Relaxed structures from a DFT study of one Pt atom on free-standing monolayer 1H-WSe2 with one W vacancy

They can include metastable forms and reference structures, such as a clean host or a free molecule. Learned potentials proposed many of the starting structures, and made any amorphous part.

A slab (PtSe54W26), relaxed in r2SCAN+rVV10:
81
Lattice="14.8463 8.5715 0 -14.8463 8.5715 0 0 0 17" pbc="T T F"
Se -12.994 7.536 6.657
Se 12.992 7.535 6.656
Se -3.372 13.255 6.734
Se -0.001 13.294 6.742
Se 3.37 13.255 6.734
Se -4.932 4.753 6.822
Se 4.93 4.753 6.822
Se -9.824 7.585 6.756
Se -6.581 7.599 6.807
Se -3.293 7.598 6.813
Se -0.001 7.59 6.828
Se 3.291 7.598 6.813
Se 6.579 7.599 6.807
Se 9.821 7.585 6.756
Se -4.969 10.44 6.792
Se -1.659 10.441 6.781
Se 1.657 10.441 6.781
Se 4.967 10.44 6.792
Se -8.265 10.464 6.812
Se 8.263 10.464 6.812
Se -6.635 13.304 6.798
Se 6.633 13.304 6.799
Se -3.266 1.936 6.855
Se 3.264 1.936 6.856
Se -1.633 4.737 6.871
Se 1.631 4.737 6.871
Se -0.001 1.741 7.096
Pt -0.002 16.471 8.199
W -11.416 8.568 8.433
W 11.414 8.568 8.432
W -3.314 11.401 8.445
W -0.001 11.407 8.424
W 3.312 11.401 8.445
W -1.748 14.233 8.371
W 1.746 14.233 8.372
W -4.966 14.254 8.44
W 4.963 14.255 8.44
W 4.949 2.856 8.497
W -6.585 5.7 8.478
W -3.303 5.721 8.502
W -0.001 5.72 8.533
W 3.3 5.721 8.502
W 6.583 5.699 8.478
W -8.235 8.547 8.469
W 8.233 8.547 8.469
W -4.944 8.557 8.474
W -1.653 8.567 8.476
W 1.651 8.567 8.476
W 4.942 8.557 8.474
W -6.605 11.402 8.467
W 6.603 11.403 8.467
W 9.895 11.427 8.497
W -1.66 2.9 8.609
W 1.658 2.901 8.61
Se -13.172 7.634 9.972
Se 13.169 7.633 9.972
Se -0.001 13.355 10.029
Se -9.865 7.57 10.138
Se -6.591 7.605 10.143
Se 6.589 7.605 10.142
Se 9.863 7.569 10.137
Se -8.239 10.454 10.143
Se -4.949 10.464 10.132
Se -1.644 10.488 10.116
Se 1.642 10.488 10.116
Se 4.947 10.464 10.132
Se 8.238 10.454 10.143
Se -6.601 13.311 10.125
Se -3.31 13.309 10.104
Se 3.308 13.309 10.105
Se 6.599 13.311 10.125
Se -4.955 4.758 10.164
Se -1.672 4.825 10.218
Se 1.67 4.827 10.219
Se 4.953 4.758 10.164
Se -3.3 7.633 10.154
Se -0.001 7.65 10.161
Se 3.298 7.633 10.154
Se -11.52 10.441 10.171
Se 11.518 10.44 10.171
Se 0 2.084 10.344

A slab (PtSe54W26), relaxed in r2SCAN+rVV10:
81
Lattice="14.8463 8.5715 0 -14.8463 8.5715 0 0 0 17" pbc="T T F"
Se -0.001 2.098 6.656
Se -4.955 4.772 6.837
Se -1.672 4.84 6.782
Se 1.67 4.84 6.782
Se 4.953 4.772 6.837
Se -3.3 7.647 6.846
Se 3.298 7.647 6.846
Se -0.001 7.664 6.839
Se -11.52 10.455 6.83
Se 11.518 10.455 6.83
Se -9.864 7.584 6.863
Se -6.59 7.619 6.858
Se 6.588 7.619 6.858
Se 9.862 7.584 6.863
Se -8.239 10.468 6.858
Se -4.949 10.478 6.869
Se -1.644 10.502 6.885
Se 1.642 10.502 6.885
Se 4.947 10.478 6.869
Se 8.237 10.468 6.858
Se -6.601 13.326 6.876
Se -3.31 13.323 6.897
Se 3.308 13.323 6.897
Se 6.599 13.325 6.875
Se -13.171 7.647 7.028
Se 13.169 7.648 7.028
Se -0.001 13.368 6.971
W -1.66 2.914 8.391
W 1.658 2.914 8.391
W -4.951 2.87 8.504
W 4.949 2.87 8.504
W -6.585 5.714 8.523
W -3.302 5.735 8.499
W -0.001 5.734 8.467
W 3.3 5.735 8.499
W 6.583 5.714 8.523
W -8.235 8.562 8.532
W -4.944 8.571 8.526
W -1.652 8.581 8.525
W 1.65 8.581 8.525
W 4.942 8.571 8.526
W 8.233 8.561 8.532
W -6.605 11.417 8.534
W 6.603 11.417 8.534
W -11.415 8.582 8.569
W 11.413 8.582 8.569
W -3.314 11.415 8.556
W -0.001 11.421 8.577
W 3.312 11.415 8.556
W -1.748 14.248 8.63
W 1.746 14.248 8.63
W -4.966 14.269 8.561
W 4.964 14.269 8.561
Pt -0.001 16.485 8.802
Se -0.001 1.753 9.902
Se -3.266 1.951 10.146
Se 3.264 1.95 10.146
Se -1.633 4.751 10.129
Se 1.631 4.751 10.129
Se -8.213 4.747 10.202
Se 8.211 4.747 10.202
Se -4.932 4.767 10.179
Se 4.93 4.767 10.179
Se -9.823 7.6 10.245
Se -6.58 7.613 10.194
Se -3.293 7.612 10.188
Se -0.001 7.604 10.172
Se 3.291 7.612 10.188
Se 6.578 7.613 10.194
Se 9.821 7.6 10.245
Se -8.265 10.479 10.189
Se -4.969 10.454 10.209
Se -1.659 10.455 10.22
Se 1.657 10.455 10.22
Se 4.967 10.454 10.209
Se 8.263 10.479 10.189
Se -12.993 7.55 10.344
Se 12.992 7.55 10.344
Se -3.372 13.269 10.266
Se -0.001 13.308 10.26
Se 3.37 13.269 10.266

A slab (PtSe54W26), relaxed in r2SCAN+rVV10:
81
Lattice="14.8463 8.5715 0 -14.8463 8.5715 0 0 0 17" pbc="T T F"
Se 13.028 7.522 6.656
Se -3.295 1.94 6.83
Se 8.208 4.74 6.84
Se 6.574 7.605 6.847
Se 9.818 7.599 6.782
Se -4.974 10.462 6.847
Se -1.657 10.466 6.837
Se 8.235 10.476 6.837
Se -3.357 13.276 6.782
Se 0.032 13.32 6.83
Se 4.929 4.743 6.886
Se -8.241 4.765 6.876
Se -4.948 4.774 6.858
Se -1.637 4.809 6.863
Se 1.653 4.775 6.897
Se -9.885 7.616 6.897
Se -6.601 7.619 6.869
Se -3.305 7.627 6.858
Se 0.006 7.624 6.876
Se 3.297 7.617 6.869
Se -8.274 10.469 6.886
Se 1.661 10.472 6.858
Se 4.952 10.468 6.859
Se 3.346 13.322 6.864
Se -0.038 1.914 7.028
Se 3.269 1.888 6.971
Se 1.638 16.153 7.029
W 11.492 8.551 8.391
W -1.696 14.249 8.391
W -6.586 5.715 8.534
W -3.298 5.731 8.532
W 6.589 5.711 8.526
W 9.88 5.705 8.467
W -4.952 8.577 8.527
W -1.657 8.584 8.523
W 1.656 8.582 8.534
W 4.951 8.567 8.527
W 8.228 8.563 8.499
W -6.606 11.422 8.526
W -3.317 11.416 8.499
W -0.011 11.421 8.504
W 3.314 11.421 8.532
W 6.605 11.417 8.523
W 9.885 11.423 8.504
W 4.955 2.861 8.578
W -1.726 2.967 8.569
W 1.634 2.96 8.63
W -9.875 5.709 8.561
W 0.006 5.737 8.561
W 3.303 5.733 8.557
W -11.466 8.507 8.63
W -8.23 8.566 8.557
W 1.706 14.165 8.569
Pt 0.57 0.33 8.802
Se 13.327 7.695 9.903
Se 9.915 7.61 10.129
Se 11.524 10.424 10.146
Se -0.058 13.34 10.146
Se -3.299 13.354 10.129
Se -4.943 4.747 10.189
Se -1.671 4.837 10.245
Se 4.962 4.78 10.221
Se 8.261 4.77 10.173
Se -6.57 7.613 10.209
Se -3.304 7.638 10.195
Se 3.308 7.647 10.209
Se 6.608 7.617 10.188
Se -0.005 7.658 10.203
Se -8.226 10.48 10.221
Se -4.947 10.486 10.188
Se -1.663 10.489 10.179
Se 1.639 10.489 10.189
Se 4.963 10.463 10.195
Se 8.252 10.458 10.179
Se 3.353 13.278 10.246
Se 6.629 13.31 10.203
Se 3.321 1.918 10.261
Se -0.042 2.116 10.344
Se 1.669 4.856 10.267
Se -9.807 7.589 10.267
Se 1.811 16.049 10.344

A slab (PtSe54W26), relaxed in r2SCAN+rVV10:
81
Lattice="14.8463 8.5715 0 -14.8463 8.5715 0 0 0 17" pbc="T T F"
Se 3.32 1.917 6.74
Se -0.043 2.116 6.656
Se 1.668 4.856 6.734
Se -9.807 7.589 6.734
Se 1.811 16.048 6.656
Se -4.944 4.747 6.811
Se -1.671 4.837 6.755
Se 4.962 4.779 6.78
Se 8.26 4.769 6.828
Se -6.571 7.613 6.792
Se -3.305 7.638 6.806
Se 3.307 7.647 6.792
Se 6.607 7.616 6.812
Se -0.006 7.657 6.798
Se -8.227 10.48 6.78
Se -4.947 10.486 6.812
Se -1.664 10.489 6.822
Se 1.638 10.489 6.811
Se 4.962 10.462 6.806
Se 8.252 10.458 6.821
Se 3.353 13.278 6.755
Se 6.628 13.31 6.798
Se 9.914 7.609 6.871
Se 11.523 10.423 6.855
Se -0.058 13.34 6.855
Se -3.3 13.354 6.871
Se 13.326 7.694 7.097
Pt 0.569 0.328 8.199
W 4.954 2.861 8.424
W -1.727 2.967 8.432
W 1.633 2.96 8.371
W -9.876 5.708 8.439
W 0.005 5.736 8.439
W 3.302 5.732 8.444
W -11.466 8.506 8.371
W -8.231 8.566 8.444
W 1.706 14.165 8.431
W -6.587 5.715 8.466
W -3.299 5.731 8.468
W 6.588 5.711 8.475
W 9.879 5.704 8.533
W -4.952 8.576 8.474
W -1.657 8.584 8.477
W 1.656 8.582 8.466
W 4.951 8.566 8.474
W 8.228 8.563 8.502
W -6.607 11.422 8.475
W -3.317 11.416 8.502
W -0.012 11.421 8.496
W 3.314 11.421 8.468
W 6.605 11.416 8.477
W 9.884 11.423 8.496
W 11.492 8.55 8.609
W -1.696 14.249 8.609
Se -0.039 1.913 9.972
Se 3.268 1.887 10.029
Se 1.638 16.152 9.972
Se 4.928 4.743 10.115
Se -8.242 4.764 10.125
Se -4.948 4.774 10.143
Se -1.638 4.809 10.137
Se 1.652 4.775 10.104
Se -9.885 7.615 10.104
Se -6.602 7.618 10.131
Se -3.305 7.627 10.142
Se 0.005 7.624 10.125
Se 3.296 7.617 10.131
Se -8.275 10.469 10.115
Se 1.66 10.471 10.143
Se 4.952 10.468 10.142
Se 3.346 13.321 10.137
Se -3.296 1.94 10.17
Se 8.208 4.739 10.161
Se 6.573 7.605 10.154
Se 9.818 7.598 10.218
Se -4.974 10.462 10.154
Se -1.657 10.466 10.163
Se 8.235 10.475 10.163
Se -3.357 13.276 10.218
Se 0.032 13.319 10.17
Se 13.028 7.523 10.344
